Relaxed surfaces of Be2SnGeP4 (I-4)

Miller indices refer to the conventional cell with roughly a = 5.3 Å, c = 10.7 Å. A slab's termination, or an adsorbate's site, needn't be the most stable one. Unless it was free, the lattice is the bulk crystal's, which may come from another functional.

A (110) slab (6 Be, 3 Ge, 12 P and 3 Sn atoms), relaxed in r2SCAN with the first 8 atoms held:
24
Lattice="6.5079 0 0 -2.1968 6.1259 0 0 0 23.9274" pbc="T T F"
P 2.214 5.554 10.885
Be 0 0 10.971
Sn 2.156 3.063 10.971
P -0.169 2.167 11.057
P -1.113 5.258 12.646
Ge 3.254 0 12.844
Be -1.098 3.063 12.844
P 3.338 2.336 13.042
P -0.019 2.522 7.106
P 1.826 5.293 7.086
Sn 6.175 0.105 7.566
Be 1.909 3.278 7.645
P 3.239 2.186 8.882
Be 1.108 6.116 9.041
Ge 5.405 3.06 9.09
P -0.959 5.385 9.278
P 0.111 2.484 14.626
Sn -0.002 0.006 14.75
Be 2.205 3.052 14.79
P 1.994 5.215 14.789
Be 3 0.181 16.171
Ge 5.098 3.22 16.187
P 3.138 2.268 16.681
P -1.061 5.398 16.868

A (100) slab (8 Be, 4 Ge, 16 P and 4 Sn atoms), relaxed in r2SCAN:
32
Lattice="5.2968 0 0 0 10.6442 0 0 0 24.7151" pbc="T T F"
P 3.51 0.671 7.483
P 2 9.851 7.61
Sn 5.002 5.749 7.972
Be 0.014 10.547 8.427
Ge 2.943 7.871 8.523
Be 2.802 2.34 8.66
P 1.148 1.407 9.565
P 3.771 4.016 9.598
P 1.307 6.732 9.806
P 4.371 9.199 9.821
Be 2.576 5.348 10.912
Ge 5.188 2.749 11.009
Sn 2.698 10.637 11.053
Be 0.129 7.962 11.164
P 3.898 6.739 12.128
P 1.469 3.976 12.197
P 1.18 9.298 12.518
P 4.047 1.417 12.587
Be 2.519 2.64 13.551
Sn 5.247 5.315 13.662
Ge 2.757 8.071 13.706
Be 0.072 0.026 13.803
P 1.342 1.409 14.909
P 3.574 3.877 14.894
P 1.5 6.73 15.15
P 4.174 9.338 15.117
Be 5.144 7.662 16.055
Ge 5.002 2.549 16.192
Be 2.635 5.225 16.288
Sn 2.943 0.427 16.743
P 0.649 4.529 17.105
P 4.435 5.993 17.232

A (112) slab (8 Be, 4 Ge, 16 P and 4 Sn atoms), relaxed in r2SCAN with the first 16 atoms held:
32
Lattice="6.5079 0 0 0 7.4908 0 0 0 24.3649" pbc="T T F"
P 2.325 3.66 10.203
P 5.424 5.816 10.231
P 5.325 1.675 10.372
P 2.097 0.086 10.527
Be 0 0 11.099
Be 3.254 1.873 11.099
Sn 0 3.745 11.099
Ge 3.254 5.618 11.099
P 3.269 2.071 13.294
P 0.169 7.405 13.266
P 3.17 5.42 13.435
P 6.449 3.831 13.59
Sn 4.352 0 14.162
Ge 1.098 1.873 14.162
Be 4.352 3.745 14.162
Be 1.098 5.618 14.162
P 0.324 1.957 6.957
P 3.874 7.42 7.067
Be 1.321 3.656 7.584
P 0.221 5.419 7.661
Sn 1.571 0.019 7.992
Ge 4.808 1.804 8.094
P 3.359 3.793 8.15
Be 4.668 5.684 8.093
P 1.216 5.62 16.341
P 4.464 3.643 16.353
P 1.093 1.725 16.491
P 4.332 0.021 16.706
Be 5.494 1.825 16.712
Be 2.189 7.425 16.71
Ge 5.572 5.536 17.208
Sn 2.266 3.697 17.772

A (123) slab (24 Be, 12 Ge, 48 P and 12 Sn atoms), relaxed in r2SCAN with the first 36 atoms held:
96
Lattice="6.5079 0 0 2.1968 23.2925 0 0 0 26.1005" pbc="T T F"
Sn 6.549 9.644 11.08
Sn 4.394 21.29 11.08
P 3.379 0.187 11.237
P 1.224 11.833 11.237
Ge 3.295 7.837 11.573
Ge 7.648 19.483 11.573
P 4.224 9.962 11.922
P 2.069 21.609 11.922
Be 6.549 6.03 12.065
Be 4.394 17.676 12.065
P 1.125 7.874 12.462
P 5.477 19.52 12.462
Be 3.295 4.223 12.558
P 4.452 6.098 12.64
Be 7.648 15.87 12.558
P 2.297 17.744 12.64
Sn 6.549 2.417 13.05
Sn 4.394 14.063 13.05
P 1.224 4.606 13.207
P 5.576 16.252 13.207
Ge 3.295 0.61 13.543
Ge 7.648 12.256 13.543
P 4.224 2.735 13.892
P 2.069 14.381 13.892
Be 4.394 10.449 14.035
Be 2.238 22.096 14.035
P 1.125 0.647 14.432
P 5.477 12.293 14.432
Be 1.14 8.643 14.528
Be 5.492 20.289 14.528
P 2.297 10.517 14.61
P 6.649 22.163 14.61
Sn 4.394 6.836 15.02
Sn 2.238 18.482 15.02
P 5.576 9.025 15.177
P 3.421 20.671 15.177
Sn 4.434 1.005 6.707
P 6.479 2.581 7.43
P 3.636 13.245 7.59
P 5.865 13.04 7.809
P 1.715 1.275 8.016
Ge 5.467 10.869 8.074
Ge 3.125 22.434 8.086
Sn 2.258 5.168 8.522
Be 2.247 9.241 8.54
P 3.277 11.123 8.511
Sn 6.555 16.648 8.508
P 7.4 22.483 8.452
P 6.656 8.957 8.565
P 4.369 20.507 8.613
Be 6.522 20.598 8.575
Be 5.445 7.203 9.069
Be 3.201 18.695 9.063
P 3.35 7.539 9.24
P 7.615 18.945 9.28
Ge 5.567 3.399 9.58
Ge 3.247 14.847 9.606
P 4.294 17.002 9.798
P 6.533 5.544 9.868
Be 2.231 1.694 10.183
Be 6.521 13.295 10.16
P 3.325 3.564 10.347
P 7.579 15.144 10.393
Be 7.648 23.142 10.639
P 6.646 1.685 10.726
Be 3.309 11.494 10.707
P 4.481 13.284 10.775
Ge 1.236 4.93 15.535
Ge 5.544 16.576 15.548
P 2.06 7.116 15.823
P 6.413 18.746 15.845
Be 4.299 3.23 16.119
Be 2.215 14.788 16.116
P 5.534 5.042 16.369
Be 5.545 13.057 16.352
P 3.346 16.675 16.387
Be 1.197 1.482 16.523
P 5.593 1.685 16.691
P 2.281 3.351 16.772
P 6.636 14.911 16.754
Sn 2.29 11.254 17.105
P 3.519 13.413 17.115
Sn 6.494 22.873 17.084
Ge 5.422 9.462 17.525
Ge 3.288 21.163 17.508
Be 1.941 8.022 17.746
Be 6.036 6.419 17.809
P 6.389 11.616 17.756
Be 3.844 18.092 17.791
Be 6.279 19.684 17.758
P 4.182 23.278 17.9
P 7.662 21.138 18.446
P 3.313 9.462 18.497
P 6.633 7.996 18.865
P 4.455 19.642 18.857
Sn 5.387 13.849 18.959

A (123) slab (24 Be, 12 Ge, 48 P and 12 Sn atoms), relaxed in r2SCAN with the first 36 atoms held:
96
Lattice="6.5079 0 0 2.1968 23.2925 0 0 0 26.1005" pbc="T T F"
Sn 6.549 9.644 11.08
Sn 4.394 21.29 11.08
P 3.379 0.187 11.237
P 1.224 11.833 11.237
Ge 3.295 7.837 11.573
Ge 7.648 19.483 11.573
P 4.224 9.962 11.922
P 2.069 21.609 11.922
Be 6.549 6.03 12.065
Be 4.394 17.676 12.065
P 1.125 7.874 12.462
P 5.477 19.52 12.462
Be 3.295 4.223 12.558
P 4.452 6.098 12.64
Be 7.648 15.87 12.558
P 2.297 17.744 12.64
Sn 6.549 2.417 13.05
Sn 4.394 14.063 13.05
P 1.224 4.606 13.207
P 5.576 16.252 13.207
Ge 3.295 0.61 13.543
Ge 7.648 12.256 13.543
P 4.224 2.735 13.892
P 2.069 14.381 13.892
Be 4.394 10.449 14.035
Be 2.238 22.096 14.035
P 1.125 0.647 14.432
P 5.477 12.293 14.432
Be 1.14 8.643 14.528
Be 5.492 20.289 14.528
P 2.297 10.517 14.61
P 6.649 22.163 14.61
Sn 4.394 6.836 15.02
Sn 2.238 18.482 15.02
P 5.576 9.025 15.177
P 3.421 20.671 15.177
Sn 4.424 0.999 6.71
P 6.484 2.589 7.43
P 3.638 13.247 7.593
P 5.867 13.038 7.81
P 1.716 1.281 8.029
Ge 3.121 22.429 8.002
Ge 5.471 10.87 8.085
Sn 2.256 5.162 8.519
Be 2.25 9.24 8.542
P 3.278 11.123 8.51
Sn 6.558 16.659 8.513
P 7.405 22.49 8.469
P 6.658 8.954 8.566
P 4.368 20.518 8.62
Be 6.519 20.607 8.58
Be 5.446 7.2 9.073
Be 3.208 18.706 9.066
P 3.351 7.537 9.242
P 7.619 18.951 9.281
Ge 5.569 3.394 9.576
Ge 3.249 14.852 9.609
P 4.296 17.006 9.802
P 6.533 5.541 9.873
Be 2.23 1.694 10.188
Be 6.521 13.296 10.16
P 3.326 3.565 10.347
P 7.58 15.145 10.393
Be 7.65 23.14 10.639
P 6.647 1.682 10.728
Be 3.308 11.495 10.707
P 4.48 13.284 10.776
Ge 1.233 4.93 15.532
Ge 5.541 16.578 15.546
P 2.06 7.113 15.826
P 6.412 18.745 15.845
Be 4.313 3.218 16.113
Be 2.215 14.79 16.114
P 5.533 5.04 16.371
Be 5.541 13.056 16.352
P 3.344 16.675 16.387
Be 1.193 1.458 16.532
P 5.595 1.675 16.72
P 2.286 3.328 16.74
P 6.635 14.908 16.748
Sn 2.289 11.251 17.103
P 3.516 13.412 17.114
Sn 6.496 22.864 17.09
Ge 5.419 9.458 17.525
Ge 3.29 21.156 17.51
Be 1.937 8.019 17.748
Be 6.03 6.418 17.81
P 6.387 11.614 17.751
Be 3.841 18.088 17.795
Be 6.277 19.674 17.762
P 4.186 23.268 17.912
P 7.664 21.125 18.446
P 3.309 9.459 18.498
P 6.63 7.993 18.868
Sn 5.391 13.847 18.948
P 4.456 19.635 18.862

A (001) slab (12 Be, 6 Ge, 24 P and 6 Sn atoms), relaxed in r2SCAN with the first 20 atoms held:
48
Lattice="5.2968 0 0 0 10.5936 0 0 0 30.2463" pbc="T T F"
P 1.525 1.403 12.462
P 3.772 3.893 12.462
P 1.525 6.7 12.462
P 3.772 9.19 12.462
Sn 0 0 13.848
Be 2.648 2.648 13.848
Sn 0 5.297 13.848
Be 2.648 7.945 13.848
P 3.893 1.525 15.233
P 1.403 3.772 15.233
P 3.893 6.822 15.233
P 1.403 9.069 15.233
Ge 2.648 0 16.509
Be 0 2.648 16.509
Ge 2.648 5.297 16.509
Be 0 7.945 16.509
P 1.123 1.245 17.784
P 4.173 4.052 17.784
P 1.123 6.542 17.784
P 4.173 9.349 17.784
P 3.359 9.764 7.503
P 1.838 0.568 7.647
Sn 3.08 2.862 8.138
Sn 2.204 7.591 8.417
Be 5.245 10.493 8.607
Be 0.425 5.668 9.038
P 1.397 4.028 9.807
P 4.063 1.199 9.874
P 4.028 6.502 9.888
P 1.232 9.372 9.959
Be 2.661 0.009 11.154
Ge 0.032 2.657 11.166
Be 2.679 5.27 11.157
Ge 5.26 7.955 11.244
Be 5.265 0.024 19.14
Be 0.037 5.249 19.133
Sn 2.661 2.651 19.208
Sn 2.658 7.937 19.191
P 4.152 6.372 20.495
P 1.166 9.499 20.501
P 1.193 4.147 20.642
P 4.065 1.152 20.653
Be 2.443 5.701 21.541
Be 2.883 10.155 21.564
Ge 0.535 2.192 21.883
Ge 0.011 7.932 21.861
P 1.9 7.095 23.041
P 3.421 8.751 23.055

A (102) slab (12 Be, 6 Ge, 24 P and 6 Sn atoms), relaxed in r2SCAN with the first 16 atoms held:
48
Lattice="5.2968 0 0 0 15.0175 0 0 0 23.9503" pbc="T T F"
P 1.245 0.19 10.894
P 1.525 3.78 10.903
Be 2.648 1.886 10.998
Be 2.648 5.64 10.998
Ge 2.648 9.395 10.998
P 1.123 11.177 11.015
Sn 2.648 13.149 10.998
P 1.403 7.415 11.179
P 3.893 5.83 12.771
P 4.173 9.421 12.78
Ge 0 0.018 12.875
P 3.772 1.8 12.892
Sn 0 3.772 12.875
Be 0 7.527 12.875
Be 0 11.281 12.875
P 4.052 13.056 13.056
P 1.099 3.949 7.048
P 1.504 7.519 6.997
P 1.09 14.821 7.096
P 1.186 11.108 7.188
Sn 2.324 1.873 7.593
Be 2.325 5.678 7.615
Be 2.341 9.358 7.634
Ge 2.302 12.947 7.677
Sn 0.085 7.538 8.999
P 3.92 9.587 9.031
P 4.187 13.148 9.001
Ge 5.294 3.794 9.118
P 3.805 5.575 9.139
Be 0.003 11.264 9.091
Be 0.005 15.014 9.085
P 4.096 1.774 9.299
P 1.326 11.471 14.633
P 1.526 0.049 14.688
P 1.138 7.395 14.748
Be 2.685 1.905 14.819
Ge 2.693 5.632 14.829
Sn 2.665 9.347 14.79
Be 2.65 13.198 14.757
P 1.407 3.667 14.958
Be 4.972 3.871 16.222
Ge 4.98 11.283 16.203
Sn 4.93 0.161 16.318
Be 4.997 7.477 16.253
P 3.971 5.693 16.705
P 3.743 2.189 16.774
P 3.681 13.052 16.786
P 4.058 9.33 16.913

A (121) slab (10 Be, 5 Ge, 20 P and 5 Sn atoms), relaxed in r2SCAN with the first 15 atoms held:
40
Lattice="6.5079 0 0 -0.0413 9.9229 0 0 0 25.6808" pbc="T T F"
P 4.252 4.812 10.89
Be 2.156 4.25 11.026
P 3.227 8.672 11.46
Ge 1.057 7.793 11.604
P 2.325 2.211 11.764
Sn 0 1.414 12.182
P 0.973 5.556 12.302
Be 5.41 4.957 12.76
P 6.408 9.062 13.202
Be 4.311 8.5 13.338
P 5.424 2.999 13.772
Ge 3.254 2.121 13.916
P 4.48 6.461 14.077
Sn 2.156 5.664 14.494
P 3.129 9.806 14.615
P 4.167 4.323 7.257
P 3.3 6.368 7.562
Sn 2.344 2.746 7.974
P 2.287 0.376 8.341
Be 1.397 6.311 8.524
Be 0.345 0.09 9.046
P 0.928 4.373 9.133
Ge 5.281 3.568 9.293
P 0.188 7.883 9.408
Sn 4.3 7.057 9.793
P 5.304 1.286 9.903
Be 3.223 0.7 10.401
Be 1.062 9.262 15.047
P 2.088 3.388 15.512
Be 6.457 2.82 15.705
P 0.94 7.269 15.998
Ge 5.324 6.214 16.301
P 0.146 0.729 16.394
Sn 4.292 0.03 16.898
Be 3.585 3.226 17.098
P 5.505 4.105 17.193
Be 2.475 7.276 17.317
P 4.345 7.601 17.947
Ge 0.853 1.583 18.489
P 3.212 1.639 18.483

A (211) slab (20 Be, 10 Ge, 40 P and 10 Sn atoms), relaxed in r2SCAN with the first 28 atoms held:
80
Lattice="9.923 0 0 -0.0541 13.0157 0 0 0 25.8412" pbc="T T F"
Be 1.414 2.161 11.186
Be 1.387 8.669 11.186
P 1.902 4.26 11.482
P 1.875 10.768 11.482
Ge 7.789 3.245 11.764
Ge 7.762 9.753 11.764
Sn 4.241 4.329 12.343
P 8.509 5.418 12.275
Sn 4.214 10.837 12.343
P 8.482 11.926 12.275
P 5.121 0.149 12.601
P 5.094 6.657 12.601
Be 0.693 5.412 12.921
Be 0.666 11.92 12.921
P 1.46 0.979 13.012
P 1.433 7.487 13.012
Be 7.069 6.496 13.499
Be 7.041 13.004 13.499
P 7.584 2.087 13.794
P 7.557 8.595 13.794
Ge 3.548 1.072 14.077
Ge 3.521 7.58 14.077
P 4.267 3.245 14.588
P 4.24 9.753 14.588
Sn 0 2.156 14.655
Sn -0.027 8.663 14.655
P 0.852 4.484 14.913
P 0.825 10.992 14.913
Ge 6.236 7.928 7.261
Sn 3.767 2.166 7.592
P 3.385 11.221 7.723
P 6.684 2.445 7.818
P 3.659 4.659 7.879
Sn 3.738 8.764 7.936
P 9.781 5.213 8.231
Be 5.358 11.718 8.246
P 9.847 11.883 8.287
Be 8.658 3.37 8.621
P 6.594 10.004 8.632
Be 5.6 4.181 8.888
Be 8.784 10.174 8.907
P 6.228 0.553 9.007
P 6.077 6.363 9.128
Ge 1.985 5.275 9.355
Ge 1.986 11.966 9.426
P 2.839 1.138 9.874
P 2.712 7.531 9.888
Sn 8.438 6.429 9.953
Sn 8.408 12.994 9.986
P 9.338 2.287 10.314
P 9.34 8.764 10.349
Be 4.855 7.41 10.591
Be 4.908 1.125 10.661
P 5.743 9.487 10.655
P 5.671 3.161 10.772
Be 6.365 3.212 15.259
Be 6.355 9.72 15.309
P 7.154 5.257 15.404
P 7.019 11.836 15.475
Be 2.782 4.331 15.807
Be 2.738 10.907 15.855
P 3.362 6.481 16.142
P 3.382 12.97 16.135
Ge 9.175 11.794 16.398
Ge 9.305 5.254 16.47
P 9.858 0.976 16.925
Sn 5.76 6.702 16.935
P 9.879 7.433 16.903
Be 2.03 1.231 17.072
Be 1.996 7.815 17.154
P 6.439 2.408 17.343
P 6.434 9.003 17.46
Sn 5.638 12.847 17.492
P 1.978 9.865 17.616
Be 8.648 2.531 17.749
P 2.287 3.243 17.664
Be 8.509 8.826 17.662
Ge 4.762 3.99 18.028
P 9.862 10.405 18.181
P 0.176 4.028 18.367

A (114) slab (10 Be, 5 Ge, 20 P and 5 Sn atoms), relaxed in r2SCAN with the first 16 atoms held:
40
Lattice="7.4908 0 0 3.7454 9.189 0 0 0 24.1165" pbc="T T F"
P 9.166 5.403 10.369
Ge 1.873 3.068 10.464
Be 5.618 3.068 10.464
P 5.816 5.263 10.469
Sn 3.745 6.136 11.548
Be 7.491 6.136 11.548
P 3.831 8.626 11.479
P 7.405 8.303 11.708
P 5.42 2.35 12.538
Be 1.873 0.015 12.633
Ge 5.618 0.015 12.633
P 2.071 2.21 12.638
P 7.577 5.573 13.648
Be 3.745 3.082 13.718
Sn 7.491 3.082 13.718
P 3.66 5.25 13.877
P 3.7 5.486 7.047
P 7.503 5.789 7.012
Sn 8.349 3.525 7.376
Be 3.356 3.597 7.66
P 5.413 8.456 8.086
Be 9.421 6.087 8.23
Ge 5.563 6.127 8.265
P 9.625 8.145 8.751
Be 0.09 0.084 9.298
Sn 7.425 9.143 9.292
P 7.398 2.259 9.432
P 3.859 2.476 9.351
P 5.609 8.482 14.726
Ge 5.659 6.145 14.818
Be 9.32 6.181 14.777
P 9.459 8.375 14.834
Be 0.047 0.044 15.392
P 3.84 2.511 15.887
P 7.416 2.059 16.103
Sn 7.503 9.087 16.429
Ge 1.791 3.401 16.46
Be 5.748 3.354 16.48
P 6.33 5.329 16.948
P 8.559 5.484 16.861

A (116) slab (14 Be, 7 Ge, 28 P and 7 Sn atoms), relaxed in r2SCAN with the first 24 atoms held:
56
Lattice="7.4908 0 0 0 12.4329 0 0 0 24.435" pbc="T T F"
Be 0 5.663 10.347
Sn 3.745 5.663 10.347
Be 1.873 11.88 10.347
Ge 5.618 11.88 10.347
P 2.071 1.608 10.734
P 5.42 1.763 10.661
P 3.831 8.128 10.712
P 7.405 7.77 10.882
Sn 0 2.278 11.95
Be 3.745 2.278 11.95
Ge 1.873 8.495 11.95
Be 5.618 8.495 11.95
P 0.086 4.743 12.316
P 5.816 10.656 12.338
P 1.675 10.811 12.264
P 3.66 4.385 12.485
Be 1.873 5.11 13.553
Ge 5.618 5.11 13.553
Be 0 11.326 13.553
Sn 3.745 11.326 13.553
P 3.831 1.358 13.919
P 2.071 7.271 13.941
P 5.42 7.426 13.867
P 7.405 1 14.088
P 2.116 8.487 7.308
Sn 4.593 0.334 7.358
P 7.409 2.363 7.414
P 3.755 2.631 7.372
P 5.459 8.584 7.378
Ge 4.763 6.471 7.575
Be 7.113 0.386 7.683
Be 2.425 6.497 7.685
Be 5.624 2.838 8.648
Sn 0.095 8.907 8.607
Ge 1.822 2.755 8.651
Be 3.709 9.069 8.656
P 5.825 5.009 9.1
P 1.666 5.093 9.091
P 3.657 11.223 9.207
P 0.103 11.42 9.161
Be 5.552 1.637 15.138
Ge 1.918 1.679 15.21
Be 3.83 7.802 15.18
Sn 7.458 7.867 15.241
P 5.735 3.761 15.527
P 1.621 4.07 15.547
P 0.08 10.415 15.626
P 3.64 9.897 15.719
Be 7.297 4.826 16.38
Be 2.011 11.094 16.373
Ge 5.477 11.108 16.376
Sn 3.76 4.926 16.473
P 4.818 0.687 17.099
P 2.583 0.535 17.177
P 4.614 7.023 17.334
P 6.809 6.64 17.366

A (213) slab (12 Be, 6 Ge, 24 P and 6 Sn atoms), relaxed in r2SCAN with the first 19 atoms held:
48
Lattice="6.5079 0 0 2.1555 11.6462 0 0 0 25.8692" pbc="T T F"
Ge 7.606 8.228 10.849
P 6.449 10.268 10.812
P 1.014 0.196 11.08
Be 4.352 10.035 11.341
P 4.522 2.155 11.439
Be 5.451 0.196 11.834
P 1.113 4.228 12.034
Sn 2.197 2.002 12.326
Ge 5.451 3.809 12.819
P 4.294 5.849 12.782
P 7.522 7.423 13.05
Be 2.197 5.616 13.311
P 4.522 9.382 13.409
Be 5.451 7.423 13.804
P 7.621 11.456 14.004
Sn 2.197 9.23 14.296
P 2.138 1.43 14.752
Ge 5.451 11.036 14.789
P 5.367 3.004 15.02
P 5.012 9.127 6.912
P 8.537 11.089 7.407
P 2.78 1.357 7.88
Be 5.859 7.722 8.02
Be 3.28 9.467 8.085
Sn 6.209 10.849 8.301
Be 3.816 2.917 8.745
Ge 0.725 0.97 8.907
P 2.746 4.658 8.94
P 5.775 2.842 9.479
P 6.517 6.535 9.541
Be 7.331 4.517 9.916
P 3.218 8.608 10.064
Sn 4.088 6.256 10.284
Be 6.511 1.189 15.281
P 2.37 4.984 15.446
Be 3.327 3.03 15.719
P 5.396 7.01 15.968
Sn 6.509 4.8 16.315
P 2.17 8.614 16.767
Be 6.557 8.556 16.79
P 5.449 10.342 17.016
Ge 3.328 6.497 17.082
Be 3.353 10.328 17.251
P 0.159 0.51 17.395
P 3.696 2.621 17.85
Ge 0.922 2.548 18.229
P 5.388 3.81 18.567
Sn 4.451 0.267 18.773

A (101) slab (12 Be, 6 Ge, 24 P and 6 Sn atoms), relaxed in r2SCAN with the first 24 atoms held:
48
Lattice="6.5079 0 0 -2.1968 9.6767 0 0 0 29.1946" pbc="T T F"
Be 4.352 0.96 11.385
Be 0 5.799 11.385
P 3.17 2.717 11.882
P -1.183 7.555 11.882
Be 1.098 2.41 12.57
Be 3.254 7.248 12.57
P 0.169 4.36 13.008
P 2.325 9.199 13.008
Sn 4.352 3.86 13.756
Sn 0 8.698 13.756
P 1.113 1.173 14.395
P 3.269 6.012 14.395
Ge 5.451 0.471 14.941
Ge 1.098 5.309 14.941
P 4.294 2.349 15.738
P -0.059 7.188 15.738
Be 2.197 1.921 16.127
Be 4.352 6.759 16.127
P 1.014 3.677 16.624
P 3.17 8.516 16.624
Be 5.451 3.37 17.312
Be 1.098 8.209 17.312
P 2.366 0.482 17.75
P 4.522 5.321 17.75
P 1.15 6.097 7.425
P 2.095 4.189 8.02
P -1.866 8.304 8.171
Be -0.761 6.481 8.311
Sn 2.305 7.756 8.991
Sn 0.229 3.041 9.241
P 3.341 0.242 9.575
P 5.292 4.975 9.688
Ge -0.962 9.134 10.141
Ge 3.107 4.429 10.267
P -0.019 1.305 10.974
P 2.078 6.32 11.056
Sn 2.199 4.791 18.539
Sn -2.117 9.645 18.52
P 5.454 2.118 19.097
P 1.011 6.973 19.16
Ge 3.447 1.02 19.769
Ge -1.191 6.315 19.756
Be 2.164 8.334 20.255
P 2.177 3.025 20.503
Be -0.005 3.237 20.555
P 4.237 8.251 20.59
Be 3.822 4.005 21.221
P -0.916 4.872 21.574

A (213) slab (24 Be, 12 Ge, 48 P and 12 Sn atoms), relaxed in r2SCAN with the first 38 atoms held:
96
Lattice="11.844 0 0 -2.3688 12.7985 0 0 0 26.3617" pbc="T T F"
P -0.807 5.438 11.08
P -1.992 11.837 11.08
Be 9.475 3.946 11.341
Be 8.291 10.345 11.341
P 1.758 2.345 11.439
P 0.573 8.745 11.439
Be 0 1.075 11.834
Be -1.184 7.474 11.834
P 3.176 6.074 12.034
P 1.992 12.473 12.034
Sn 1.184 4.604 12.326
Sn 0 11.003 12.326
Ge 3.553 1.733 12.819
P 5.349 3.242 12.782
Ge 2.369 8.132 12.819
P 4.164 9.641 12.782
P 7.484 0.354 13.05
P 6.299 6.753 13.05
Be 4.738 5.261 13.311
Be 3.553 11.66 13.311
P 8.864 3.661 13.409
P 7.68 10.06 13.409
Be 7.106 2.39 13.804
Be 5.922 8.79 13.804
P 11.467 0.99 14.004
P 10.282 7.39 14.004
Sn 8.291 5.919 14.296
Sn 7.106 12.318 14.296
Ge 10.66 3.048 14.789
P 0.611 4.557 14.752
Ge 9.475 9.447 14.789
P -0.573 10.956 14.752
P 2.746 1.669 15.02
P 1.562 8.068 15.02
Be 1.184 0.177 15.281
Be 0 6.576 15.281
P 4.127 4.976 15.38
P 2.942 11.375 15.38
P 8.681 3.243 6.903
P 11.304 0.13 7.351
P 10.107 6.423 7.372
P -0.568 10.435 7.736
P 0.708 3.987 7.783
Be 7.461 2.163 8.038
Sn 10.628 2.411 8.235
Be 8.666 4.97 8.153
Sn 9.884 8.563 8.541
Be 7.589 12.015 8.545
Be 1.172 9.644 8.676
Be 2.401 3.267 8.757
P 2.714 10.993 8.849
P 3.966 4.582 8.867
Ge -0.039 5.874 8.926
Ge -1.27 12.346 8.934
P 5.33 7.635 9.341
P 6.445 1.236 9.54
P 2.671 1.314 9.492
P 1.476 7.727 9.504
Be 4.607 0.007 9.929
Be 3.608 6.429 9.947
P 7.853 4.902 10.126
Sn 4.464 9.818 10.212
P 6.607 11.257 10.165
Sn 5.711 3.576 10.29
P 10.147 2.017 10.742
Ge 7.016 6.964 10.809
P 8.898 8.396 10.823
Ge 8.304 0.595 10.882
Be 2.353 3.67 15.725
Be 1.189 10.127 15.777
P 6.643 2.365 16.013
P 5.488 8.822 15.97
Sn 4.73 0.793 16.29
Sn 3.609 7.231 16.257
P 6.458 12.26 16.743
Be 8.393 1.543 16.811
Ge 5.834 4.423 16.827
P 7.702 5.903 16.8
Be 7.195 7.974 16.803
P 9.912 2.975 17.006
P 8.787 9.333 17.008
Ge 4.543 10.749 17.153
Be 8.353 11.394 17.222
Be 9.619 5.05 17.289
P -0.583 6.435 17.445
P -1.876 12.75 17.397
P 1.693 3.312 17.852
P 0.92 10.005 17.999
Ge 1.392 5.494 18.142
Ge 0.176 12.087 18.202
Be 3.544 2.866 18.627
P 3.422 6.411 18.743
P 4.17 0.821 18.761
Sn -0.31 2.002 18.794
Sn -1.192 8.675 18.761
P 4.757 4.617 18.934
